Relaxed structures from a DFT study of SiF2 adsorbed on α-quartz SiO2(0001) with 9.7 geminal silanols per nm²

They can include metastable forms and reference structures, such as a clean host or a free molecule. Learned potentials proposed many of the starting structures, and made any amorphous part.

A slab (F2H28O84Si36), relaxed in r2SCAN+rVV10 with the first 56 atoms held:
150
Lattice="12.8783 0 0 -6.4392 11.153 0 0 0 26" pbc="T T F"
O 4.898 0.035 5
H 0.004 0.703 5.009
O 0.299 1.628 5
H 8.283 2.296 5.009
O 8.578 3.221 5
H 3.683 3.89 5.009
O 3.978 4.815 5
H -0.916 5.483 5.009
O -0.621 6.408 5
H 7.363 7.076 5.009
O 7.658 8.001 5
H 2.764 8.669 5.009
O 3.058 9.595 5
H -1.836 10.263 5.009
H 6.634 0.006 5.192
H 2.035 1.599 5.192
H 10.314 3.192 5.192
H 5.714 4.786 5.192
H 1.115 6.379 5.192
H -3.485 7.972 5.192
H 4.794 9.565 5.192
O 7.541 0.274 5.441
O 2.942 1.867 5.441
O -1.658 3.46 5.441
O 6.621 5.053 5.441
O 2.022 6.647 5.441
O -2.578 8.24 5.441
O 5.701 9.833 5.441
Si 4.106 0.968 6.098
Si -0.493 2.562 6.098
Si 7.786 4.155 6.098
Si 3.187 5.748 6.098
Si -1.413 7.341 6.098
Si 6.866 8.935 6.098
Si 2.267 10.528 6.098
O 9.677 0.513 6.697
O 5.077 2.107 6.697
O 0.478 3.7 6.697
O 8.757 5.293 6.697
O 4.157 6.887 6.697
O -0.442 8.48 6.697
O -5.042 10.073 6.697
O -0.869 1.538 7.291
O 7.41 3.131 7.291
O 2.81 4.724 7.291
O -1.789 6.317 7.291
O 6.49 7.911 7.291
O 1.891 9.504 7.291
O -2.709 11.097 7.291
Si 10.744 0.739 7.89
Si 6.144 2.333 7.89
Si 1.545 3.926 7.89
Si -3.054 5.519 7.89
Si 5.224 7.113 7.89
Si 0.625 8.706 7.89
Si -3.974 10.299 7.89
O 6.616 0.912 8.481
O 2.019 2.505 8.477
O 10.303 4.105 8.496
O 5.722 5.69 8.457
O 1.082 7.282 8.491
O -3.498 8.89 8.512
O 4.769 10.466 8.478
O 10.083 1.578 9.102
O 5.454 3.163 9.088
O 0.867 4.756 9.1
O 9.14 6.358 9.09
O 4.551 7.94 9.1
O -0.056 9.539 9.095
O -4.662 11.143 9.09
Si 1.75 1.484 9.699
Si 10.036 3.071 9.709
Si 5.417 4.665 9.666
Si 0.812 6.25 9.705
Si -3.774 7.845 9.715
Si 4.505 9.438 9.695
Si -0.096 11.034 9.694
O 3.955 4.912 10.292
O 4.892 0.087 10.372
O 0.315 1.726 10.399
O 8.571 3.268 10.367
O -0.641 6.437 10.385
O 7.65 8.054 10.389
O 3.046 9.63 10.362
O 7.489 0.117 10.807
O 2.902 1.724 10.806
O -1.711 3.318 10.844
O 6.539 4.881 10.808
O 1.947 6.495 10.83
O 5.651 9.692 10.807
O -2.641 8.047 10.853
Si 3.274 5.82 11.442
Si 4.191 1.036 11.479
Si -0.402 2.651 11.518
Si 7.835 4.197 11.465
Si -1.353 7.343 11.521
Si 6.941 9.008 11.488
Si 2.338 10.57 11.472
O 4.333 6.924 11.949
O 9.861 0.502 11.966
O 5.265 2.126 11.982
O 8.892 5.306 11.965
O -4.862 10.096 11.995
O 0.637 3.748 12.08
O -0.289 8.421 12.062
O 2.895 4.931 12.729
O 3.736 0.214 12.791
O -0.878 1.793 12.803
O 7.411 3.381 12.79
O -1.825 6.464 12.803
O 6.465 8.198 12.802
O 1.875 9.748 12.778
Si 10.739 0.9 13.267
Si 6.165 2.474 13.285
Si 1.658 4.068 13.308
Si -3.17 5.728 13.287
Si 5.212 7.284 13.264
Si 0.651 8.835 13.318
Si -3.947 10.462 13.286
O 6.921 1.223 13.979
O 2.377 2.778 13.965
O 5.961 6.032 13.969
O 1.437 7.625 14.04
O -3.2 9.227 14.009
H 9.906 3.461 14.056
O 4.985 10.828 14.061
H 6.519 0.354 14.187
H 8.825 1.609 14.217
H 1.948 1.92 14.166
O 9.769 1.864 14.182
O 10.131 4.428 14.218
H 5.559 5.166 14.176
H 7.841 6.495 14.234
O 8.793 6.712 14.201
H -3.633 8.371 14.211
H 4.591 9.943 14.2
H 0.617 0.024 14.311
O 1.569 0.213 14.29
H 4.298 3.155 14.307
O 5.25 3.365 14.3
H 1.072 6.741 14.267
H 3.322 7.962 14.274
O 4.276 8.171 14.264
H -1.209 9.552 14.345
O -0.259 9.761 14.312
O 0.929 5.032 14.393
H 0.267 4.642 14.994
F -1.631 6.098 15.788
F -0.886 3.762 15.897
Si -2.267 4.641 16.186

A slab (F2H28O84Si36), relaxed in r2SCAN+rVV10 with the first 56 atoms held:
150
Lattice="12.8783 0 0 -6.4392 11.153 0 0 0 26" pbc="T T F"
O 4.898 0.035 5
H 0.004 0.703 5.009
O 0.299 1.628 5
H 8.283 2.296 5.009
O 8.578 3.221 5
H 3.683 3.89 5.009
O 3.978 4.815 5
H -0.916 5.483 5.009
O -0.621 6.408 5
H 7.363 7.076 5.009
O 7.658 8.001 5
H 2.764 8.669 5.009
O 3.058 9.595 5
H -1.836 10.263 5.009
H 6.634 0.006 5.192
H 2.035 1.599 5.192
H 10.314 3.192 5.192
H 5.714 4.786 5.192
H 1.115 6.379 5.192
H -3.485 7.972 5.192
H 4.794 9.565 5.192
O 7.541 0.274 5.441
O 2.942 1.867 5.441
O -1.658 3.46 5.441
O 6.621 5.053 5.441
O 2.022 6.647 5.441
O -2.578 8.24 5.441
O 5.701 9.833 5.441
Si 4.106 0.968 6.098
Si -0.493 2.562 6.098
Si 7.786 4.155 6.098
Si 3.187 5.748 6.098
Si -1.413 7.341 6.098
Si 6.866 8.935 6.098
Si 2.267 10.528 6.098
O 9.677 0.513 6.697
O 5.077 2.107 6.697
O 0.478 3.7 6.697
O 8.757 5.293 6.697
O 4.157 6.887 6.697
O -0.442 8.48 6.697
O -5.042 10.073 6.697
O -0.869 1.538 7.291
O 7.41 3.131 7.291
O 2.81 4.724 7.291
O -1.789 6.317 7.291
O 6.49 7.911 7.291
O 1.891 9.504 7.291
O -2.709 11.097 7.291
Si 10.744 0.739 7.89
Si 6.144 2.333 7.89
Si 1.545 3.926 7.89
Si -3.054 5.519 7.89
Si 5.224 7.113 7.89
Si 0.625 8.706 7.89
Si -3.974 10.299 7.89
O 6.603 0.912 8.494
O 2.022 2.507 8.483
O 10.296 4.099 8.488
O 5.705 5.696 8.484
O 1.096 7.282 8.473
O -3.498 8.881 8.489
O 4.774 10.468 8.479
O 10.072 1.573 9.099
O 5.464 3.169 9.094
O 0.867 4.761 9.097
O 9.146 6.352 9.095
O 4.537 7.943 9.092
O -0.048 9.54 9.101
O -4.653 11.137 9.094
Si 1.755 1.479 9.7
Si 10.032 3.067 9.704
Si 5.428 4.663 9.695
Si 0.827 6.259 9.694
Si -3.771 7.845 9.698
Si 4.494 9.438 9.691
Si -0.094 11.033 9.712
O 4.898 0.072 10.408
O 0.308 1.698 10.381
O 8.576 3.265 10.376
O 3.974 4.88 10.362
O -0.622 6.476 10.371
O 7.645 8.046 10.357
O 3.043 9.648 10.365
O 7.496 0.128 10.821
O 2.903 1.714 10.813
O -1.703 3.307 10.822
O 6.568 4.889 10.819
O 1.974 6.511 10.805
O -2.638 8.077 10.828
O 5.635 9.671 10.812
Si 4.175 1.015 11.508
Si -0.398 2.638 11.492
Si 7.862 4.201 11.486
Si 3.27 5.827 11.469
Si -1.335 7.399 11.494
Si 6.934 8.983 11.462
Si 2.35 10.589 11.484
O 9.879 0.513 11.991
O 5.242 2.095 12.04
O 0.66 3.74 12.001
O 8.931 5.297 11.989
O 4.345 6.916 11.976
O -0.278 8.498 12.015
O -4.876 10.091 11.955
O 3.677 0.186 12.808
O -0.846 1.794 12.796
O 7.412 3.372 12.797
O 2.818 4.999 12.778
O -1.776 6.537 12.788
O 6.508 8.163 12.788
O 1.899 9.76 12.794
Si -3.928 10.325 13.243
Si 10.798 0.873 13.277
Si 6.169 2.474 13.317
Si 1.567 4.117 13.296
Si -3.023 5.632 13.277
Si 5.255 7.258 13.275
Si 0.65 8.862 13.297
O -3.137 9.07 13.865
O 6.925 1.237 14.033
O 2.296 2.873 14.027
O -2.277 4.378 13.974
O 5.99 6.007 13.984
O 1.399 7.613 14
O 5.14 10.767 13.953
H -3.556 8.222 14.128
H 10.192 3.52 14.199
H 5.582 5.139 14.182
H 0.984 6.752 14.208
H 4.722 9.906 14.165
H -5.961 10.884 14.187
H 6.511 0.378 14.252
H 8.916 1.536 14.308
O 9.871 1.727 14.314
H 4.306 3.189 14.337
O 5.257 3.396 14.312
H -0.318 4.805 14.29
O 0.634 5.009 14.301
H 7.987 6.339 14.303
O 8.943 6.523 14.303
H 3.388 7.981 14.29
O 4.342 8.172 14.28
H -1.201 9.574 14.348
O -0.249 9.769 14.315
O -4.99 10.935 14.385
H 1.885 2.436 14.796
F 3.443 0.331 15.787
F 1.359 1.613 16.174
Si 1.915 0.054 16.314

A slab (F2H28O84Si36), relaxed in r2SCAN+rVV10 with the first 56 atoms held:
150
Lattice="12.8783 0 0 -6.4392 11.153 0 0 0 26" pbc="T T F"
O 4.898 0.035 5
H 0.004 0.703 5.009
O 0.299 1.628 5
H 8.283 2.296 5.009
O 8.578 3.221 5
H 3.683 3.89 5.009
O 3.978 4.815 5
H -0.916 5.483 5.009
O -0.621 6.408 5
H 7.363 7.076 5.009
O 7.658 8.001 5
H 2.764 8.669 5.009
O 3.058 9.595 5
H -1.836 10.263 5.009
H 6.634 0.006 5.192
H 2.035 1.599 5.192
H 10.314 3.192 5.192
H 5.714 4.786 5.192
H 1.115 6.379 5.192
H -3.485 7.972 5.192
H 4.794 9.565 5.192
O 7.541 0.274 5.441
O 2.942 1.867 5.441
O -1.658 3.46 5.441
O 6.621 5.053 5.441
O 2.022 6.647 5.441
O -2.578 8.24 5.441
O 5.701 9.833 5.441
Si 4.106 0.968 6.098
Si -0.493 2.562 6.098
Si 7.786 4.155 6.098
Si 3.187 5.748 6.098
Si -1.413 7.341 6.098
Si 6.866 8.935 6.098
Si 2.267 10.528 6.098
O 9.677 0.513 6.697
O 5.077 2.107 6.697
O 0.478 3.7 6.697
O 8.757 5.293 6.697
O 4.157 6.887 6.697
O -0.442 8.48 6.697
O -5.042 10.073 6.697
O -0.869 1.538 7.291
O 7.41 3.131 7.291
O 2.81 4.724 7.291
O -1.789 6.317 7.291
O 6.49 7.911 7.291
O 1.891 9.504 7.291
O -2.709 11.097 7.291
Si 10.744 0.739 7.89
Si 6.144 2.333 7.89
Si 1.545 3.926 7.89
Si -3.054 5.519 7.89
Si 5.224 7.113 7.89
Si 0.625 8.706 7.89
Si -3.974 10.299 7.89
O 6.595 0.909 8.496
O 2.018 2.517 8.513
O 10.287 4.091 8.474
O 5.696 5.692 8.481
O 1.101 7.287 8.48
O -3.496 8.885 8.499
O 4.813 10.471 8.453
O 10.07 1.565 9.1
O 5.462 3.166 9.094
O 0.857 4.773 9.089
O 9.168 6.357 9.105
O 4.533 7.944 9.086
O -0.058 9.535 9.099
O -4.659 11.139 9.089
Si 1.742 1.471 9.716
Si 10.023 3.065 9.693
Si 5.42 4.661 9.693
Si 0.833 6.266 9.701
Si -3.76 7.85 9.712
Si 4.5 9.447 9.66
Si -0.116 11.027 9.709
O 3.035 9.705 10.272
O 4.87 0.057 10.395
O 0.288 1.677 10.392
O 8.566 3.26 10.362
O 3.97 4.865 10.37
O -0.6 6.514 10.406
O 7.648 8.036 10.363
O 7.456 0.115 10.835
O -1.708 3.323 10.802
O 6.566 4.896 10.808
O 1.984 6.502 10.81
O -2.631 8.098 10.848
O 5.618 9.655 10.808
O 2.876 1.676 10.854
Si 2.353 10.598 11.432
Si 4.159 0.969 11.527
Si -0.422 2.634 11.487
Si 7.854 4.197 11.472
Si 3.271 5.809 11.483
Si -1.32 7.435 11.525
Si 6.914 8.966 11.461
O 9.839 0.559 11.943
O 0.654 3.719 11.998
O 8.931 5.287 11.97
O 4.346 6.896 11.988
O -4.897 10.066 11.956
O 5.23 2.041 12.066
O -0.29 8.532 12.104
O 1.997 9.686 12.708
O 3.674 0.106 12.816
O -0.91 1.83 12.8
O 7.392 3.372 12.777
O 2.818 4.979 12.791
O -1.8 6.569 12.805
O 6.49 8.157 12.791
Si 10.714 0.918 13.261
Si 6.173 2.455 13.32
Si 1.572 4.078 13.289
Si -3.069 5.687 13.269
Si 5.245 7.249 13.291
Si 0.764 8.834 13.311
Si -4.118 10.525 13.286
O 1.485 7.53 13.939
O 6.967 1.246 14.037
O 2.311 2.841 14.014
O 6.006 6 13.987
O 5.021 10.815 13.961
O -2.402 4.464 14.078
H -3.904 8.248 14.069
H 0.419 0.112 14.191
O 1.369 0.342 14.163
H 1.865 1.995 14.225
H 10.086 3.575 14.206
H 5.603 5.133 14.198
H 7.908 6.412 14.24
H 1.048 6.681 14.157
O 8.849 6.673 14.175
O -3.649 9.218 14.208
H 4.622 9.948 14.173
H 6.626 0.352 14.263
H 8.825 1.592 14.273
O 9.78 1.804 14.261
O 5.266 3.376 14.32
H -0.301 4.798 14.318
O 0.652 4.986 14.293
H 3.379 7.924 14.311
O 4.33 8.141 14.304
H 4.317 3.163 14.362
O 0.084 9.796 14.428
H -0.616 9.419 15.035
F -2.807 11.008 15.781
Si -2.63 9.392 15.859
F -3.876 8.965 16.779

A slab (F2H28O84Si36), relaxed in r2SCAN+rVV10 with the first 56 atoms held:
150
Lattice="12.8783 0 0 -6.4392 11.153 0 0 0 26" pbc="T T F"
O 4.898 0.035 5
H 0.004 0.703 5.009
O 0.299 1.628 5
H 8.283 2.296 5.009
O 8.578 3.221 5
H 3.683 3.89 5.009
O 3.978 4.815 5
H -0.916 5.483 5.009
O -0.621 6.408 5
H 7.363 7.076 5.009
O 7.658 8.001 5
H 2.764 8.669 5.009
O 3.058 9.595 5
H -1.836 10.263 5.009
H 6.634 0.006 5.192
H 2.035 1.599 5.192
H 10.314 3.192 5.192
H 5.714 4.786 5.192
H 1.115 6.379 5.192
H -3.485 7.972 5.192
H 4.794 9.565 5.192
O 7.541 0.274 5.441
O 2.942 1.867 5.441
O -1.658 3.46 5.441
O 6.621 5.053 5.441
O 2.022 6.647 5.441
O -2.578 8.24 5.441
O 5.701 9.833 5.441
Si 4.106 0.968 6.098
Si -0.493 2.562 6.098
Si 7.786 4.155 6.098
Si 3.187 5.748 6.098
Si -1.413 7.341 6.098
Si 6.866 8.935 6.098
Si 2.267 10.528 6.098
O 9.677 0.513 6.697
O 5.077 2.107 6.697
O 0.478 3.7 6.697
O 8.757 5.293 6.697
O 4.157 6.887 6.697
O -0.442 8.48 6.697
O -5.042 10.073 6.697
O -0.869 1.538 7.291
O 7.41 3.131 7.291
O 2.81 4.724 7.291
O -1.789 6.317 7.291
O 6.49 7.911 7.291
O 1.891 9.504 7.291
O -2.709 11.097 7.291
Si 10.744 0.739 7.89
Si 6.144 2.333 7.89
Si 1.545 3.926 7.89
Si -3.054 5.519 7.89
Si 5.224 7.113 7.89
Si 0.625 8.706 7.89
Si -3.974 10.299 7.89
O 6.625 0.915 8.484
O 2.016 2.504 8.483
O 10.305 4.102 8.485
O 5.698 5.691 8.476
O 1.102 7.288 8.488
O -3.504 8.875 8.476
O 4.757 10.471 8.498
O 10.065 1.577 9.094
O 5.468 3.169 9.096
O 0.871 4.758 9.096
O 9.137 6.35 9.092
O 4.55 7.947 9.101
O -0.053 9.544 9.094
O -4.646 11.132 9.099
Si 1.752 1.475 9.7
Si 10.029 3.07 9.697
Si 5.43 4.666 9.695
Si 0.832 6.251 9.697
Si -3.782 7.846 9.689
Si 4.505 9.439 9.717
Si -0.083 11.039 9.699
O 4.909 0.109 10.378
O 0.298 1.675 10.376
O 8.577 3.287 10.367
O 3.979 4.881 10.37
O -0.631 6.449 10.354
O 7.649 8.059 10.369
O 3.063 9.626 10.426
O 7.503 0.115 10.815
O 2.897 1.72 10.816
O -1.709 3.297 10.82
O 6.576 4.914 10.809
O 1.966 6.486 10.825
O -2.636 8.08 10.805
O 5.661 9.691 10.819
Si 4.202 1.053 11.485
Si -0.414 2.611 11.487
Si 7.873 4.232 11.475
Si 3.27 5.807 11.491
Si -1.342 7.389 11.457
Si 6.957 9.004 11.486
Si 2.335 10.575 11.518
O -0.264 8.492 11.944
O 9.837 0.508 12.044
O 5.259 2.16 11.989
O 0.653 3.706 11.993
O 8.946 5.32 11.986
O 4.333 6.903 12.007
O -4.837 10.085 11.991
O 3.759 0.214 12.792
O -0.863 1.779 12.796
O 7.42 3.398 12.782
O 2.826 4.95 12.787
O -1.766 6.574 12.784
O 6.503 8.176 12.794
O 1.832 9.761 12.83
Si 0.67 8.726 13.239
Si 10.772 0.884 13.316
Si 6.152 2.537 13.293
Si 1.58 4.045 13.279
Si -3.017 5.67 13.281
Si 5.258 7.27 13.29
Si -3.909 10.439 13.276
O 1.481 7.482 13.859
O -3.116 9.179 13.928
O 6.849 1.286 14.049
O 2.328 2.793 13.976
O -2.272 4.42 13.983
O 6.006 6.025 13.999
O 5.08 10.796 14.033
H 1.066 6.636 14.136
H 1.925 1.934 14.205
H 10.198 3.556 14.194
H 5.585 5.165 14.205
H -3.531 8.331 14.193
H -1.364 9.302 14.186
H 4.672 9.929 14.233
O 1.607 0.136 14.32
H 8.909 1.618 14.331
O 9.863 1.806 14.317
H 4.267 3.233 14.281
O 5.219 3.441 14.284
H -0.284 4.762 14.308
O 0.673 4.941 14.305
H 7.997 6.392 14.302
O 8.952 6.579 14.29
H 3.395 7.958 14.319
O 4.343 8.174 14.3
H -5.786 11.095 14.32
O -0.386 9.332 14.379
H 6.377 0.868 14.794
F 5.691 0.023 16.095
Si -0.01 9.697 16.304
F -1.333 8.856 16.707
